Relaxed surfaces of NaBaCr2F9 (P21/c)

Miller indices refer to the conventional cell with roughly a = 5.4 Å, b = 17.3 Å, c = 9.0 Å, beta = 125.7°. A slab's termination, or an adsorbate's site, needn't be the most stable one. Unless it was free, the lattice is the bulk crystal's, which may come from another functional.

A (010) slab (4 Ba, 8 Cr, 36 F and 4 Na atoms), relaxed in r2SCAN+U:
52
Lattice="5.3973 0 0 0.2139 7.2916 0 0 0 31.9231" pbc="T T F"
F 3.919 3.176 7.885
Ba 4.212 0.561 8.344
F 1.476 1.522 8.421
F 2.945 5.734 8.725
F 5.497 5.321 8.761
Cr 4.035 4.328 9.344
F 5.113 2.893 10.176
F 2.395 3.56 10.163
Cr 1.399 1.905 10.266
F 0.337 0.366 10.414
F 2.985 0.946 10.552
Na 1.554 5.726 10.826
F 4.167 5.37 11.025
F 1.248 1.98 12.192
Na 4.152 1.523 12.495
F 0.528 4.401 12.79
F 3.214 3.671 12.91
Cr 4.223 5.348 12.975
F 2.621 6.299 12.991
F 5.241 6.909 13.076
Cr 1.547 3.058 13.751
F 2.632 1.705 14.482
F 5.406 2.261 14.468
F 4.34 5.264 14.848
F 1.768 4.15 15.26
Ba 1.372 6.846 15.324
Ba 3.964 3.2 16.599
F 4.36 0.504 16.663
F 1.535 1.618 17.075
F 5.437 5.351 17.441
F 2.815 5.907 17.455
Cr 4.353 6.704 18.172
F 2.435 3.263 18.847
Cr 1.418 1.702 18.948
F 5.213 2.653 18.932
F 0.408 0.025 19.013
F 3.12 0.755 19.133
Na 1.56 5.169 19.428
F 4.054 5.626 19.731
F 1.362 1.724 20.898
Na 4.145 2.08 21.097
F 0.394 4.592 21.371
F 3.142 4.011 21.509
Cr 4.205 5.551 21.657
F 2.521 6.539 21.747
F 5.201 7.206 21.76
Cr 1.229 0.682 22.579
F 2.691 1.675 23.162
F 0.14 2.088 23.198
F 4.281 5.168 23.502
Ba 1.62 4.206 23.579
F 1.327 6.822 24.038

A (011) slab (8 Ba, 16 Cr, 72 F and 8 Na atoms), relaxed in r2SCAN+U:
104
Lattice="5.3973 0 0 0.2139 18.8128 0 0 0 29.5589" pbc="T T F"
F 5.341 6.447 7.988
F 2.579 6.968 8.215
F 5.168 18.144 8.5
F 0.895 9.092 8.666
F 2.704 13.545 9.03
F 2.528 18.046 9.097
Cr 1.063 7.306 9.154
Na 1.259 15.481 9.243
Ba 0.961 1.421 9.374
Na 3.817 5.719 9.447
F 5.412 13.566 9.548
F 4.029 15.837 9.501
F 3.678 10.041 9.75
F 1.282 5.412 9.916
Ba 1.32 11.208 10.016
Cr 4.132 17.707 9.992
F 4.868 7.516 10.354
Cr 3.838 14.073 10.405
F 4.052 0.73 10.479
F 2.49 3.146 10.58
F 2.169 7.907 10.752
F 0.44 17.289 10.895
F 5.313 3.349 11.023
Cr 3.795 8.876 11.19
F 3.634 12.456 11.286
F 2.193 14.735 11.26
Cr 1.415 4.406 11.527
F 3.135 17.325 11.628
F 1.358 0.82 11.761
F 5.309 9.814 11.836
F 3.088 5.355 11.858
F 4.905 14.816 11.891
F 2.655 10.007 12.21
F 0.361 5.752 12.442
F 0.917 12.503 12.394
Cr 1.452 17.893 12.473
F 3.956 7.784 12.808
Cr 1.145 14.296 12.844
Ba 3.807 1.889 12.97
F 1.594 3.429 13.143
Na 1.276 8.135 13.125
F 1.35 16.169 13.316
F 5.26 18.306 13.346
Cr 4.072 5.972 13.434
Na 4.076 16.198 13.703
Ba 4.169 11.561 13.82
F 2.664 13.946 13.889
F 2.51 18.508 13.876
F 4.208 4.221 14.127
F 2.472 6.308 14.332
F 5.437 14.118 14.354
F 0.297 9.434 14.68
F 5.102 6.552 14.877
F 5.359 1.865 15.205
F 2.926 9.677 15.227
F 1.191 11.765 15.432
F 2.735 2.039 15.67
Ba 1.227 4.425 15.741
F 3.102 16.29 15.685
Na 1.537 18.596 15.859
Cr 1.327 10.014 16.125
F 0.352 16.492 16.212
F 4.263 18.628 16.244
Na 4.116 7.846 16.436
F 3.804 12.556 16.416
Ba 1.592 14.096 16.591
Cr 4.253 1.688 16.715
F 1.445 8.201 16.751
F 5.037 10.234 17.116
Cr 4.161 16.905 17.088
F 4.48 3.482 17.165
F 2.743 5.977 17.348
F 0.493 1.168 17.669
F 0.089 6.172 17.723
F 2.31 10.63 17.7
F 4.043 15.164 17.8
F 2.478 17.472 17.933
Cr 3.983 11.579 18.031
F 3.206 1.251 18.3
F 1.762 3.529 18.272
Cr 1.604 7.109 18.369
F 5.482 12.636 18.537
F 5.174 17.51 18.665
F 3.231 8.076 18.807
F 2.908 12.839 18.978
F 1.345 15.254 19.082
Cr 1.56 1.912 19.155
F 0.531 8.47 19.204
Ba 4.078 4.776 19.545
F 4.113 10.572 19.642
Cr 1.481 17.09 19.569
F 1.721 5.944 19.809
F 5.382 2.417 20.012
F 1.372 0.147 20.059
Na 1.584 10.267 20.114
Ba 4.438 14.561 20.188
Na 4.138 0.504 20.32
Cr 4.336 8.679 20.404
F 2.693 2.443 20.529
F 3.084 16.749 20.464
F 4.506 6.893 20.893
F 0.444 16.655 21.06
F 2.819 9.015 21.343
F 5.455 9.541 21.57

A (10-2) slab (12 Ba, 24 Cr, 108 F and 12 Na atoms), relaxed in r2SCAN+U with the first 56 atoms held:
156
Lattice="9.2007 0 0 0 17.3423 0 0 0 28.7364" pbc="T T F"
F 1.177 9.835 12.177
F 5.777 16.178 12.177
F 4.098 1.164 12.282
F 8.698 7.507 12.282
Na 6.899 9.357 12.471
Na 2.299 16.657 12.471
F 4.018 10.069 12.668
F 8.619 15.945 12.668
Ba 1.632 3.726 13.115
Ba 6.233 4.945 13.115
F 8.361 11.491 13.086
F 3.76 14.522 13.086
F 8.232 2.86 13.243
F 3.631 5.811 13.243
F 1.736 12.278 13.305
F 6.336 13.735 13.305
Cr 0.727 10.778 13.817
Cr 5.327 15.235 13.817
F 6.299 1.307 13.99
F 1.699 7.364 13.99
F 4.335 3.245 14.067
F 8.935 5.426 14.067
Cr 4.36 1.379 14.21
Cr 8.96 7.292 14.21
F 2.493 1.413 14.337
F 7.093 7.258 14.337
F 8.875 0.559 14.384
F 4.275 8.112 14.384
F 8.892 9.23 14.353
F 6.073 10.085 14.399
F 1.473 15.929 14.399
F 4.291 16.783 14.353
Cr 4.206 10.05 14.526
Cr 8.807 15.963 14.526
F 2.267 9.978 14.746
F 4.231 11.916 14.669
F 8.832 14.097 14.669
F 6.867 16.035 14.746
Cr 7.839 2.107 14.919
Cr 3.239 6.564 14.919
F 6.83 3.607 15.431
F 2.23 5.064 15.431
F 0.334 11.531 15.494
F 4.935 14.482 15.494
Ba 6.934 12.397 15.621
Ba 2.333 13.616 15.621
F 0.205 2.82 15.651
F 4.806 5.851 15.651
F 4.548 1.398 16.068
F 9.148 7.274 16.068
Na 1.667 0.686 16.265
Na 6.267 7.986 16.265
F 4.469 9.835 16.455
F 9.069 16.178 16.455
F 7.389 1.164 16.559
F 2.789 7.507 16.559
F 1.213 2.762 8.346
F 5.814 5.909 8.346
Na 2.585 11.681 8.296
Na 7.185 14.333 8.296
F 6.261 9.02 8.351
F 0.789 10.326 8.396
F 5.389 15.687 8.396
F 1.661 16.994 8.351
F 7.275 12.063 8.937
F 2.675 13.95 8.937
F 5.058 3.083 9.064
F 0.458 5.588 9.064
F 4.754 11.295 9.052
F 0.154 14.718 9.052
F 8.496 1.152 9.226
Ba 7.76 3.634 9.156
Ba 3.159 5.037 9.156
F 3.895 7.519 9.226
Cr 1.173 1.221 9.457
Cr 5.773 7.45 9.457
Cr 6.375 10.57 9.641
Cr 1.775 15.444 9.641
F 3.068 1.427 9.788
F 7.669 7.244 9.788
F 5.641 0.556 10.106
F 1.04 8.115 10.106
F 2.701 10.191 10.142
F 7.302 15.822 10.142
Cr 0.833 10.08 10.217
Cr 5.434 15.934 10.217
F 8.087 9.922 10.422
F 3.486 16.091 10.422
F 0.88 11.937 10.478
F 5.481 14.076 10.478
Cr 4.64 2.096 10.646
Cr 0.04 6.575 10.646
F 5.613 8.967 10.683
F 1.013 17.046 10.683
F 0.78 2.443 10.871
F 5.38 6.228 10.871
F 3.661 3.617 11.243
F 8.262 5.054 11.243
F 6.261 2.813 11.316
F 1.661 5.858 11.316
F 6.203 11.496 11.271
F 1.602 14.517 11.271
Na 7.796 0.319 11.424
Na 3.196 8.353 11.424
Ba 3.613 12.474 11.401
Ba 8.213 13.54 11.401
Ba 4.954 3.803 17.336
Ba 0.354 4.868 17.336
Na 0.772 8.99 17.31
Na 5.372 17.024 17.31
F 2.306 11.485 17.422
F 6.907 14.528 17.422
F 2.364 2.825 17.465
F 6.965 5.846 17.465
F 4.907 12.287 17.495
F 0.307 13.726 17.495
F 7.787 11.114 17.865
F 3.187 14.9 17.865
F 2.954 0.297 18.052
F 7.554 8.375 18.052
Cr 3.927 10.767 18.092
Cr 8.528 15.247 18.092
F 0.48 1.252 18.315
F 7.686 3.267 18.258
F 3.086 5.405 18.258
F 5.08 7.42 18.315
Cr 7.733 1.409 18.52
Cr 3.133 7.262 18.52
F 5.866 1.52 18.595
F 1.265 7.151 18.595
F 2.927 9.227 18.632
F 7.527 16.787 18.632
F 5.499 10.097 18.949
F 0.899 15.917 18.949
Cr 2.192 1.899 19.095
Cr 6.793 6.772 19.095
Cr 7.395 9.892 19.279
Cr 2.794 16.122 19.279
F 0.072 9.822 19.509
F 4.672 16.191 19.509
Ba 0.807 12.305 19.581
Ba 5.407 13.709 19.581
F 3.813 2.624 19.685
F 8.414 6.047 19.685
F 3.509 11.754 19.674
F 8.11 14.259 19.674
F 1.292 3.392 19.8
F 5.892 5.279 19.8
F 7.778 1.657 20.341
F 3.178 7.014 20.341
F 2.306 0.351 20.385
Na 5.981 3.01 20.441
Na 1.38 5.661 20.441
F 6.907 8.32 20.385
F 7.356 11.432 20.391
F 2.755 14.582 20.391

A (021) slab (8 Ba, 16 Cr, 72 F and 8 Na atoms), relaxed in r2SCAN+U with the first 42 atoms held:
104
Lattice="5.3973 0 0 0.4278 22.6589 0 0 0 28.4908" pbc="T T F"
F 4.415 7.528 11.977
F 5.324 9.975 12.041
Cr 1.538 13.659 12.083
F 4.215 19.147 12.32
F 5.352 21.662 12.301
F 5.291 2.775 12.584
F 2.519 3.156 13.012
Na 4.3 11.711 12.973
F 5.247 14.118 12.962
F 1.41 0.735 13.198
F 1.609 12.085 13.222
Cr 1.63 21.471 13.316
F 2.547 14.68 13.408
Cr 4.222 15.713 13.394
F 1.421 19.607 13.43
Ba 1.421 8.165 13.481
F 0.36 16.771 13.544
Na 4.116 0.916 13.609
F 5.498 5.599 13.67
F 3.133 17.147 13.93
F 2.873 5.915 14.107
F 3.166 21.437 14.384
F 2.906 10.204 14.561
F 0.541 21.753 14.821
Na 1.495 3.777 14.881
F 0.282 10.581 14.947
Ba 4.618 19.187 15.01
F 4.618 7.745 15.061
Cr 1.817 11.639 15.097
F 3.492 12.672 15.083
Cr 4.409 5.881 15.175
F 4.201 3.958 15.293
F 4.429 15.267 15.268
F 3.092 1.537 15.479
F 0.792 13.234 15.528
Na 1.739 15.641 15.517
F 0.32 1.918 15.907
F 0.687 5.69 16.19
F 1.824 8.205 16.171
Cr 4.501 13.692 16.408
F 0.715 17.376 16.45
F 1.624 19.824 16.514
F 5.157 1.167 7.988
Ba 1.184 3.365 8.252
F 2.536 1.205 8.613
F 2.619 5.474 8.764
F 0.125 5.733 9.204
F 4.248 3.094 9.463
Cr 1.602 6.871 9.537
F 3.186 7.889 9.54
Na 1.812 21.454 9.516
Cr 4.146 1.187 9.565
F 4.084 10.399 9.559
F 4.486 21.933 9.676
F 0.533 8.394 9.816
F 3.23 19.6 9.868
Na 2.139 11.314 10.241
F 0.532 19.812 10.362
F 0.467 1.092 10.534
F 1.586 3.577 10.675
Cr 4.286 9.044 10.779
F 0.559 12.612 10.91
F 1.455 15.189 10.993
Cr 4.344 20.487 11.055
F 3.164 1.332 11.242
F 1.73 6.341 11.288
F 3.114 12.95 11.38
Ba 4.077 4.982 11.536
F 2.7 9.549 11.624
F 4.06 16.322 11.627
Ba 1.802 17.584 11.553
F 2.679 21.369 11.681
Cr 1.482 2.121 11.869
Cr 4.129 2.572 16.622
F 3.359 5.983 16.81
Ba 4.236 9.767 16.938
F 1.979 11.029 16.864
F 3.339 17.803 16.866
Ba 1.962 22.37 16.956
F 2.925 14.402 17.11
F 2.448 3.361 17.249
F 4.309 21.011 17.202
Cr 1.695 6.865 17.436
F 4.584 12.163 17.498
F 5.48 14.739 17.581
Cr 1.753 18.308 17.712
F 4.025 1.115 17.816
F 5.145 3.601 17.957
F 5.507 7.54 18.129
Na 3.9 16.038 18.249
F 2.809 7.752 18.623
F 5.506 18.958 18.675
F 1.553 5.419 18.814
Cr 1.465 3.506 18.926
F 1.956 16.953 18.932
F 1.363 1.598 19.028
Na 4.227 5.898 18.975
F 2.853 19.462 18.95
Cr 4.437 20.481 18.953
F 0.517 21.618 19.286
F 3.42 21.878 19.726
F 3.075 3.487 19.878
Ba 4.427 1.328 20.239
F 0.454 3.526 20.502
